Relaxed structures from a DFT study of Ru on Si's site in SiC (P63mc)

They can include metastable forms and reference structures, such as a clean host or a free molecule. Learned potentials proposed many of the starting structures, and made any amorphous part.

A periodic cell (C200RuSi199, charge -1, net moment 1 μB), relaxed in HSE06:
400
Lattice="15.3638 0 0 -7.6819 13.3055 0 0 0 20.1123" pbc="T T T"
Si 6.145 0 -0.001
Si 9.218 0 -0.001
Si -1.537 2.661 -0.002
Si 1.536 2.661 -0.002
Si 7.682 2.662 -0.001
Si 0 5.322 -0.002
Si 6.146 5.323 0
Si 9.218 5.323 0
Si -4.61 7.984 0
Si 4.609 7.984 0
Si 7.682 7.984 0
Si -6.146 10.644 0
Si -3.074 10.644 -0.001
Si 0 10.645 -0.001
Si 3.073 10.644 -0.001
Si 6.146 10.644 0
C 6.145 0 1.883
C 9.218 0 1.883
C 1.538 2.661 1.879
C 4.612 2.663 1.878
C 7.682 2.662 1.884
C 10.751 2.663 1.878
C 13.826 2.661 1.879
C -3.075 5.324 1.88
C 0 5.324 1.879
C 3.074 5.324 1.88
C 6.146 5.323 1.885
C 9.218 5.323 1.885
C -4.61 7.984 1.885
C -1.539 7.985 1.878
C 1.539 7.985 1.878
C 4.609 7.984 1.885
C 7.682 7.984 1.886
C -6.146 10.644 1.885
C -3.073 10.645 1.884
C 0 10.645 1.883
C 3.073 10.645 1.884
C 6.145 10.644 1.885
C -7.682 13.304 1.88
C -4.609 13.303 1.878
C 4.609 13.303 1.878
Si 0 1.773 2.511
Si 3.077 1.772 2.507
Si 6.145 1.775 2.513
Si 9.218 1.775 2.513
Si 12.287 1.772 2.507
Si -1.538 4.436 2.511
Si 1.538 4.436 2.511
Si 4.608 4.435 2.514
Si 7.682 4.435 2.515
Si 10.756 4.435 2.514
Si -3.072 7.096 2.514
Si 0 7.102 2.507
Si 3.072 7.096 2.514
Si 6.145 7.096 2.516
Si 9.218 7.096 2.516
Si -4.609 9.758 2.515
Si -1.537 9.757 2.513
Si 1.536 9.757 2.513
Si 4.609 9.758 2.515
Si 7.682 9.758 2.516
Si -6.146 12.42 2.514
Si -3.073 12.419 2.513
Si 0 12.419 2.514
Si 3.073 12.419 2.513
Si 6.146 12.42 2.514
C 0 1.769 4.393
C 3.082 1.769 4.383
C 6.147 1.774 4.403
C 9.216 1.774 4.403
C 12.281 1.769 4.383
C -1.541 4.438 4.393
C 1.541 4.438 4.393
C 4.609 4.435 4.405
C 7.682 4.436 4.406
C 10.755 4.435 4.405
C -3.073 7.096 4.405
C 0 7.107 4.383
C 3.072 7.096 4.405
C 6.145 7.097 4.407
C 9.218 7.097 4.407
C -4.61 9.758 4.406
C -1.537 9.759 4.403
C 1.537 9.759 4.403
C 4.609 9.758 4.406
C 7.682 9.758 4.407
C -6.146 12.419 4.405
C -3.072 12.418 4.403
C 0 12.419 4.404
C 3.071 12.417 4.403
C 6.145 12.419 4.405
Si 0 0.007 5.029
Si 3.074 0.005 5.023
Si 6.145 0.001 5.026
Si 9.218 0.001 5.026
Si 12.29 0.005 5.023
Si -1.532 2.664 5.019
Si 1.532 2.664 5.019
Si 4.606 2.658 5.023
Si 7.682 2.66 5.027
Si 10.758 2.658 5.023
Si -3.067 5.319 5.029
Si 0 5.318 5.019
Si 3.067 5.319 5.029
Si 6.144 5.321 5.028
Si 9.22 5.321 5.029
Si -4.607 7.983 5.029
Si -1.532 7.982 5.023
Si 1.532 7.982 5.023
Si 4.607 7.983 5.029
Si 7.682 7.984 5.028
Si -6.145 10.647 5.029
Si -3.072 10.645 5.027
Si 0 10.644 5.026
Si 3.072 10.645 5.027
Si 6.145 10.647 5.029
C 0 -0.001 6.916
C 6.147 -0.001 6.912
C 9.216 -0.001 6.912
C 1.621 2.612 6.86
C 13.742 2.612 6.86
C 4.626 2.659 6.91
C 7.682 2.661 6.913
C 10.737 2.659 6.91
C -3.074 5.323 6.916
C 3.073 5.323 6.916
C 6.146 5.323 6.915
C 9.217 5.323 6.915
C 0 5.421 6.86
C -4.611 7.984 6.915
C -1.543 8 6.91
C 1.542 8 6.91
C 4.61 7.984 6.915
C 7.682 7.984 6.914
C -6.146 10.644 6.915
C -3.073 10.645 6.913
C 0 10.647 6.912
C 3.072 10.645 6.913
C 6.146 10.644 6.915
C -4.599 13.293 6.91
C 4.598 13.292 6.91
Si 1.547 0.881 7.543
Si 4.61 0.887 7.541
Si 7.682 0.887 7.54
Si 10.754 0.887 7.541
Si 13.816 0.881 7.543
Si 3.084 3.542 7.543
Si 6.149 3.548 7.541
Si 9.214 3.548 7.541
Si 12.28 3.542 7.543
Si -1.537 6.222 7.543
Si 1.536 6.222 7.543
Si 4.606 6.208 7.542
Si 7.682 6.209 7.542
Si 10.757 6.208 7.542
Si -3.074 8.874 7.541
Si 0 8.872 7.541
Si 3.074 8.874 7.541
Si 6.145 8.871 7.542
Si 9.218 8.871 7.542
Si -4.607 11.529 7.541
Si -1.536 11.532 7.54
Si 1.536 11.532 7.54
Si 4.606 11.529 7.541
Si 7.682 11.535 7.542
Ru 0 3.548 7.556
C 1.538 0.889 9.439
C 4.61 0.887 9.434
C 7.682 0.887 9.434
C 10.754 0.887 9.434
C 13.826 0.889 9.439
C 3.072 3.546 9.439
C 6.146 3.548 9.435
C 9.218 3.548 9.435
C 12.291 3.546 9.439
C -1.535 6.21 9.439
C 1.534 6.21 9.439
C 4.608 6.209 9.436
C 7.682 6.209 9.435
C 10.756 6.209 9.436
C -3.073 8.871 9.435
C 0 8.871 9.434
C 3.072 8.871 9.435
C 6.145 8.871 9.435
C 9.218 8.871 9.435
C -4.609 11.532 9.435
C -1.536 11.532 9.434
C 1.536 11.532 9.434
C 4.608 11.531 9.435
C 7.682 11.533 9.436
C 0 3.548 9.619
Si 0 0.007 10.055
Si 3.07 0.003 10.055
Si 6.145 0.001 10.054
Si 9.219 0.001 10.054
Si 12.293 0.003 10.055
Si -1.53 2.665 10.081
Si 1.529 2.666 10.08
Si 4.605 2.662 10.055
Si 7.682 2.662 10.054
Si 10.758 2.662 10.055
Si -3.067 5.319 10.055
Si 0 5.314 10.08
Si 3.067 5.319 10.055
Si 6.144 5.322 10.054
Si 9.22 5.322 10.054
Si -4.608 7.983 10.054
Si -1.535 7.98 10.055
Si 1.535 7.98 10.055
Si 4.608 7.983 10.054
Si 7.682 7.984 10.054
Si -6.146 10.646 10.054
Si -3.073 10.645 10.054
Si 0 10.644 10.054
Si 3.073 10.645 10.054
Si 6.146 10.646 10.054
C 0 0.001 11.945
C 3.075 -0.001 11.945
C 6.146 0 11.942
C 9.218 0 11.942
C 12.288 -0.001 11.945
C 4.611 2.66 11.945
C 7.682 2.661 11.942
C 10.752 2.66 11.945
C -3.073 5.322 11.945
C 3.072 5.322 11.945
C 6.145 5.322 11.942
C 9.218 5.322 11.942
C -4.609 7.984 11.942
C -1.536 7.986 11.945
C 1.536 7.986 11.945
C 4.609 7.984 11.942
C 7.682 7.984 11.942
C -6.146 10.645 11.942
C -3.073 10.645 11.942
C 0 10.645 11.942
C 3.072 10.645 11.942
C 6.145 10.645 11.942
C 1.552 2.652 11.973
C 13.811 2.652 11.973
C 0 5.341 11.973
Si 0 1.777 12.576
Si 3.078 1.771 12.583
Si 6.146 1.775 12.57
Si 9.218 1.775 12.57
Si 12.285 1.771 12.583
Si -1.535 4.434 12.576
Si 1.534 4.434 12.576
Si 4.607 4.435 12.57
Si 7.682 4.435 12.569
Si 10.756 4.435 12.57
Si -3.071 7.096 12.57
Si 0 7.103 12.583
Si 3.071 7.096 12.57
Si 6.145 7.096 12.569
Si 9.219 7.096 12.569
Si -4.609 9.758 12.569
Si -1.537 9.758 12.57
Si 1.537 9.758 12.57
Si 4.609 9.758 12.569
Si 7.682 9.758 12.569
Si -6.146 12.421 12.57
Si -3.073 12.418 12.57
Si 0 12.419 12.569
Si 3.073 12.418 12.57
Si 6.145 12.421 12.57
C 0 1.773 14.47
C 3.079 1.771 14.474
C 6.147 1.774 14.463
C 9.217 1.774 14.463
C 12.285 1.771 14.474
C -1.538 4.436 14.47
C 1.537 4.436 14.47
C 4.609 4.435 14.464
C 7.682 4.435 14.462
C 10.754 4.435 14.464
C -3.073 7.097 14.464
C 0 7.104 14.474
C 3.072 7.097 14.464
C 6.145 7.097 14.462
C 9.218 7.097 14.462
C -4.609 9.758 14.462
C -1.537 9.759 14.463
C 1.536 9.759 14.463
C 4.609 9.758 14.462
C 7.682 9.758 14.462
C -6.145 12.419 14.464
C -3.072 12.418 14.463
C 0 12.419 14.462
C 3.072 12.418 14.463
C 6.145 12.419 14.464
Si 0 0 15.085
Si 3.074 -0.001 15.087
Si 6.146 0 15.083
Si 9.218 0 15.083
Si 12.289 -0.001 15.087
Si 1.538 2.661 15.085
Si 4.611 2.661 15.087
Si 7.682 2.661 15.083
Si 10.752 2.661 15.087
Si 13.826 2.661 15.085
Si -3.073 5.323 15.085
Si 0 5.324 15.085
Si 3.072 5.322 15.085
Si 6.145 5.322 15.082
Si 9.218 5.322 15.082
Si -4.609 7.984 15.082
Si -1.537 7.986 15.087
Si 1.537 7.986 15.087
Si 4.609 7.984 15.082
Si 7.682 7.984 15.082
Si -6.146 10.645 15.082
Si -3.073 10.645 15.083
Si 0 10.645 15.083
Si 3.072 10.645 15.083
Si 6.145 10.645 15.082
C 0 -0.001 16.971
C 6.146 0 16.969
C 9.218 0 16.969
C -1.537 2.661 16.971
C 1.537 2.661 16.971
C 4.611 2.662 16.972
C 7.682 2.662 16.969
C 10.753 2.662 16.972
C -3.074 5.323 16.971
C 0 5.323 16.971
C 3.074 5.323 16.971
C 6.146 5.323 16.969
C 9.217 5.323 16.969
C -4.61 7.984 16.969
C -1.538 7.985 16.972
C 1.538 7.985 16.972
C 4.61 7.984 16.969
C 7.682 7.984 16.969
C -6.146 10.644 16.969
C -3.073 10.645 16.969
C 0 10.645 16.969
C 3.073 10.645 16.969
C 6.146 10.644 16.969
C -4.609 13.304 16.972
C 4.609 13.304 16.972
Si 1.536 0.887 17.599
Si 4.609 0.887 17.599
Si 7.682 0.888 17.598
Si 10.754 0.887 17.599
Si 13.827 0.887 17.599
Si 0 3.548 17.598
Si 3.073 3.549 17.599
Si 6.146 3.549 17.599
Si 9.217 3.549 17.599
Si 12.291 3.549 17.599
Si -1.537 6.21 17.599
Si 1.537 6.21 17.599
Si 4.61 6.21 17.598
Si 7.682 6.21 17.598
Si 10.754 6.21 17.598
Si -3.074 8.871 17.599
Si 0 8.871 17.599
Si 3.074 8.871 17.599
Si 6.146 8.871 17.598
Si 9.218 8.871 17.598
Si -4.61 11.531 17.599
Si -1.537 11.532 17.598
Si 1.536 11.532 17.598
Si 4.609 11.531 17.599
Si 7.682 11.531 17.598
C 1.536 0.886 19.488
C 4.609 0.887 19.489
C 7.682 0.888 19.489
C 10.754 0.887 19.489
C 13.827 0.886 19.488
C 0 3.548 19.488
C 3.073 3.549 19.488
C 6.147 3.55 19.488
C 9.217 3.55 19.488
C 12.29 3.549 19.488
C -1.537 6.21 19.488
C 1.537 6.21 19.488
C 4.61 6.21 19.489
C 7.682 6.21 19.49
C 10.753 6.21 19.489
C -3.075 8.871 19.488
C 0 8.871 19.489
C 3.074 8.871 19.488
C 6.146 8.87 19.49
C 9.218 8.87 19.49
C -4.61 11.53 19.488
C -1.537 11.532 19.489
C 1.536 11.532 19.489
C 4.609 11.53 19.488
C 7.682 11.53 19.489
Si 0 -0.001 20.11
Si 3.072 -0.001 20.109
Si 12.291 -0.001 20.109
Si 4.61 2.663 20.109
Si 10.753 2.663 20.109
Si -3.074 5.323 20.11
Si 3.073 5.323 20.11
Si -1.538 7.984 20.109
Si 1.538 7.984 20.109

A periodic cell (C200RuSi199, charge +1, net moment 1 μB), relaxed in DD-r2SCAN (15.1% exact exchange):
400
Lattice="15.3472 0 0 -7.6736 13.291 0 0 0 20.0951" pbc="T T T"
Si 10.743 2.659 -0.002
C 1.48 8.022 1.849
C 4.658 8.022 1.848
C 9.208 0.003 1.884
C 12.278 0.003 1.884
C 1.531 2.644 1.882
C 4.608 2.644 1.882
C -1.536 2.658 1.884
C 7.674 2.658 1.884
C 10.743 2.66 1.883
C 3.069 5.232 1.873
C -3.071 5.317 1.883
C -0.005 5.315 1.884
C 6.144 5.315 1.884
C 9.21 5.317 1.883
C -4.604 7.977 1.881
C -1.54 7.979 1.879
C 7.679 7.979 1.879
C -6.138 10.633 1.882
C -3.07 10.633 1.882
C -0.008 10.643 1.881
C 3.069 10.642 1.886
C 6.146 10.643 1.881
C -7.673 13.29 1.882
C -4.604 13.288 1.883
C -1.536 13.29 1.882
Si -0.007 1.765 2.515
Si 3.069 1.763 2.516
Si 6.146 1.765 2.515
Si 9.21 1.774 2.514
Si 12.276 1.774 2.514
Si -1.545 4.426 2.514
Si 1.499 4.4 2.525
Si 4.639 4.4 2.525
Si 7.683 4.426 2.514
Si 10.743 4.43 2.513
Si -3.076 7.087 2.514
Si -0.031 7.076 2.522
Ru 3.069 7.082 2.495
Si 6.169 7.076 2.523
Si 9.214 7.087 2.514
Si -4.604 9.748 2.513
Si -1.539 9.751 2.515
Si 1.528 9.789 2.529
Si 4.61 9.789 2.529
Si 7.678 9.751 2.515
Si -6.139 12.404 2.513
Si -3.07 12.404 2.513
Si -0.002 12.414 2.514
Si 3.069 12.418 2.515
Si 6.14 12.414 2.514
C -0.003 1.769 4.403
C 3.069 1.77 4.404
C 6.141 1.769 4.403
C 9.209 1.772 4.403
C 12.277 1.772 4.403
C -1.537 4.429 4.403
C 1.529 4.422 4.407
C 4.609 4.422 4.407
C 7.675 4.429 4.403
C 10.743 4.43 4.402
C -3.071 7.088 4.402
C -0.007 7.087 4.403
C 6.145 7.087 4.403
C 9.21 7.088 4.402
C -4.604 9.747 4.402
C -1.535 9.747 4.403
C 1.532 9.749 4.409
C 4.606 9.749 4.409
C 7.674 9.747 4.403
C -6.139 12.404 4.403
C -3.069 12.404 4.403
C 0 12.406 4.403
C 3.069 12.405 4.404
C 6.138 12.406 4.403
C 3.069 7.086 4.468
Si 9.208 0.002 5.027
Si 12.278 0.002 5.027
Si 1.532 2.647 5.03
Si 4.607 2.647 5.03
Si 7.675 2.656 5.027
Si 10.743 2.658 5.026
Si 13.81 2.656 5.027
Si -0.007 5.312 5.032
Si 3.069 5.279 5.04
Si 6.145 5.312 5.032
Si 9.21 5.316 5.027
Si 12.275 5.316 5.027
Si -4.604 7.976 5.026
Si -1.544 7.978 5.028
Si 1.505 7.983 5.04
Si 4.633 7.983 5.04
Si 7.682 7.978 5.028
Si -6.137 10.634 5.026
Si -3.072 10.634 5.026
Si -0.006 10.638 5.031
Si 3.069 10.638 5.034
Si 6.144 10.638 5.031
Si -7.674 13.289 5.027
Si -4.604 13.288 5.026
Si -1.535 13.289 5.027
C 0 0 6.909
C 3.069 -0.001 6.909
C 6.139 0 6.909
C 9.208 0 6.909
C 12.277 0 6.909
C -1.535 2.658 6.908
C 1.534 2.656 6.91
C 4.604 2.656 6.91
C 7.674 2.658 6.908
C 10.743 2.658 6.908
C -3.07 5.316 6.908
C -0.001 5.316 6.91
C 3.069 5.315 6.913
C 6.139 5.316 6.91
C 9.208 5.316 6.908
C -4.604 7.975 6.908
C -1.536 7.975 6.909
C 1.531 7.976 6.915
C 4.607 7.976 6.915
C 7.674 7.975 6.909
C -6.139 10.633 6.908
C -3.07 10.633 6.908
C -0.002 10.634 6.911
C 3.069 10.634 6.911
C 6.14 10.634 6.911
Si 1.534 0.883 7.54
Si 4.604 0.883 7.54
Si 7.673 0.886 7.539
Si 10.743 0.887 7.539
Si 13.812 0.886 7.539
Si -0.002 3.542 7.54
Si 3.069 3.537 7.542
Si 6.14 3.542 7.54
Si 9.209 3.544 7.538
Si 12.277 3.544 7.538
Si -1.538 6.203 7.54
Si 1.531 6.202 7.541
Si 4.607 6.202 7.541
Si 7.676 6.203 7.54
Si 10.743 6.203 7.538
Si -3.071 8.862 7.539
Si -0.006 8.864 7.543
Si 3.069 8.864 7.541
Si 6.144 8.864 7.543
Si 9.21 8.862 7.539
Si -4.604 11.518 7.539
Si -1.537 11.52 7.54
Si 1.533 11.521 7.54
Si 4.605 11.521 7.54
Si 7.675 11.52 7.54
C 1.535 0.886 9.427
C 4.604 0.886 9.427
C 7.673 0.886 9.427
C 10.743 0.886 9.427
C 13.812 0.886 9.427
C 0 3.544 9.427
C 3.069 3.544 9.428
C 6.139 3.544 9.427
C 9.208 3.544 9.427
C 12.277 3.544 9.427
C -1.535 6.203 9.427
C 1.534 6.202 9.427
C 4.604 6.202 9.427
C 7.673 6.203 9.427
C 10.743 6.203 9.427
C -3.07 8.861 9.427
C -0.001 8.861 9.429
C 3.069 8.861 9.427
C 6.14 8.861 9.429
C 9.208 8.861 9.427
C -4.604 11.519 9.427
C -1.536 11.519 9.428
C 1.534 11.519 9.428
C 4.604 11.519 9.428
C 7.674 11.519 9.428
Si 0 0 10.049
Si 3.069 0 10.049
Si 6.139 0 10.049
Si 9.208 0.001 10.049
Si 12.277 0.001 10.049
Si -1.536 2.658 10.048
Si 1.534 2.657 10.049
Si 4.605 2.657 10.049
Si 7.674 2.658 10.048
Si 10.743 2.658 10.048
Si -3.07 5.316 10.048
Si -0.001 5.316 10.049
Si 3.069 5.316 10.049
Si 6.14 5.316 10.049
Si 9.209 5.316 10.048
Si -4.604 7.975 10.048
Si -1.536 7.975 10.049
Si 1.534 7.975 10.049
Si 4.604 7.975 10.049
Si 7.675 7.975 10.049
Si -6.139 10.633 10.049
Si -3.07 10.633 10.049
Si -0.001 10.634 10.049
Si 3.069 10.634 10.049
Si 6.139 10.634 10.049
C 0 0 11.932
C 3.069 0 11.932
C 6.139 0 11.932
C 9.208 0.001 11.931
C 12.277 0.001 11.931
C -1.535 2.658 11.931
C 1.534 2.658 11.932
C 4.604 2.658 11.932
C 7.673 2.658 11.931
C 10.743 2.658 11.932
C -3.07 5.316 11.931
C -0.001 5.316 11.931
C 3.069 5.316 11.931
C 6.139 5.316 11.931
C 9.208 5.316 11.931
C -4.604 7.975 11.931
C -1.535 7.975 11.932
C 1.534 7.975 11.931
C 4.604 7.975 11.931
C 7.674 7.975 11.932
C -6.139 10.633 11.932
C -3.07 10.633 11.932
C -0.001 10.633 11.932
C 3.069 10.633 11.931
C 6.139 10.633 11.932
Si -0.001 1.772 12.559
Si 3.069 1.772 12.559
Si 6.139 1.772 12.559
Si 9.208 1.773 12.56
Si 12.277 1.773 12.56
Si -1.536 4.43 12.559
Si 1.534 4.43 12.558
Si 4.604 4.43 12.558
Si 7.674 4.43 12.559
Si 10.743 4.43 12.559
Si -3.07 7.088 12.559
Si -0.001 7.089 12.558
Si 3.069 7.089 12.558
Si 6.139 7.089 12.558
Si 9.209 7.088 12.559
Si -4.604 9.747 12.559
Si -1.535 9.747 12.559
Si 1.534 9.748 12.558
Si 4.604 9.748 12.558
Si 7.674 9.747 12.559
Si -6.139 12.405 12.559
Si -3.07 12.405 12.559
Si 0 12.406 12.559
Si 3.069 12.406 12.559
Si 6.139 12.406 12.559
C -0.001 1.773 14.449
C 3.069 1.772 14.45
C 6.139 1.773 14.449
C 9.208 1.773 14.45
C 12.277 1.773 14.45
C -1.536 4.43 14.449
C 1.534 4.43 14.449
C 4.604 4.43 14.449
C 7.674 4.43 14.449
C 10.743 4.43 14.45
C -3.07 7.088 14.449
C -0.001 7.088 14.448
C 3.069 7.089 14.448
C 6.139 7.088 14.448
C 9.209 7.088 14.449
C -4.604 9.747 14.449
C -1.535 9.747 14.449
C 1.534 9.748 14.448
C 4.604 9.748 14.448
C 7.673 9.747 14.449
C -6.139 12.405 14.449
C -3.07 12.405 14.449
C 0 12.406 14.449
C 3.069 12.406 14.449
C 6.138 12.406 14.449
Si 0 0 15.069
Si 3.069 0 15.069
Si 6.139 0 15.069
Si 9.208 0.001 15.069
Si 12.277 0.001 15.069
Si -1.535 2.658 15.069
Si 1.534 2.658 15.067
Si 4.604 2.658 15.067
Si 7.674 2.658 15.069
Si 10.743 2.659 15.069
Si -3.07 5.317 15.069
Si -0.002 5.316 15.066
Si 3.069 5.316 15.064
Si 6.14 5.316 15.066
Si 9.209 5.317 15.069
Si -4.604 7.975 15.068
Si -1.536 7.975 15.066
Si 1.534 7.975 15.064
Si 4.605 7.975 15.064
Si 7.675 7.975 15.066
Si -6.139 10.633 15.068
Si -3.07 10.633 15.068
Si -0.001 10.635 15.066
Si 3.069 10.635 15.066
Si 6.139 10.635 15.066
C 0 0.001 16.954
C 3.069 0 16.954
C 6.139 0.001 16.954
C 9.208 0.001 16.954
C 12.277 0.001 16.954
C -1.535 2.659 16.955
C 1.534 2.658 16.954
C 4.605 2.658 16.954
C 7.674 2.659 16.955
C 10.743 2.659 16.955
C -3.07 5.317 16.954
C -0.002 5.316 16.952
C 3.069 5.315 16.952
C 6.14 5.316 16.952
C 9.208 5.317 16.954
C -4.604 7.975 16.954
C -1.537 7.974 16.952
C 1.533 7.975 16.951
C 4.605 7.975 16.951
C 7.675 7.974 16.952
C -6.139 10.633 16.954
C -3.07 10.633 16.954
C 0 10.635 16.951
C 3.069 10.636 16.951
C 6.139 10.636 16.951
Si 1.535 0.885 17.58
Si 4.604 0.885 17.58
Si 7.673 0.886 17.581
Si 10.743 0.887 17.582
Si 13.812 0.886 17.581
Si -0.001 3.543 17.58
Si 3.069 3.541 17.573
Si 6.14 3.543 17.58
Si 9.208 3.544 17.581
Si 12.277 3.544 17.581
Si -1.536 6.203 17.579
Si 1.532 6.201 17.569
Si 4.607 6.201 17.569
Si 7.675 6.203 17.579
Si 10.743 6.203 17.581
Si -3.071 8.862 17.579
Si -0.005 8.864 17.569
Si 3.069 8.865 17.568
Si 6.143 8.864 17.569
Si 9.209 8.862 17.579
Si -4.604 11.519 17.581
Si -1.536 11.52 17.579
Si 1.534 11.521 17.579
Si 4.604 11.521 17.579
Si 7.675 11.52 17.579
C 1.535 0.885 19.472
C 4.604 0.885 19.472
C 7.673 0.886 19.473
C 10.743 0.887 19.473
C 13.812 0.886 19.473
C 0 3.544 19.474
C 3.069 3.537 19.471
C 6.139 3.544 19.474
C 9.208 3.545 19.473
C 12.278 3.545 19.473
C -1.535 6.203 19.472
C 1.533 6.2 19.467
C 4.605 6.2 19.467
C 7.673 6.203 19.472
C 10.743 6.203 19.473
C -3.071 8.862 19.471
C -0.009 8.867 19.462
C 3.069 8.864 19.462
C 6.147 8.867 19.462
C 9.209 8.862 19.471
C -4.604 11.519 19.472
C -1.536 11.52 19.471
C 1.535 11.52 19.473
C 4.604 11.52 19.473
C 7.674 11.52 19.471
Si 1.527 7.979 20.045
Si 4.612 7.979 20.045
Si 0 0 20.092
Si 6.139 0 20.092
Si 9.208 0.003 20.093
Si 12.277 0.003 20.093
Si 1.53 2.653 20.09
Si 4.608 2.653 20.09
Si 7.675 2.657 20.093
Si 13.81 2.657 20.093
Si -0.005 5.314 20.09
Si 3.069 5.311 20.054
Si 6.143 5.314 20.09
Si 9.21 5.316 20.092
Si 12.276 5.316 20.092
Si -4.604 7.975 20.091
Si -1.539 7.975 20.087
Si 7.678 7.975 20.087
Si -6.138 10.634 20.092
Si -3.07 10.634 20.092
Si -0.002 10.639 20.089
Si 3.069 10.639 20.091
Si 6.14 10.639 20.089
Si -4.604 13.29 20.093
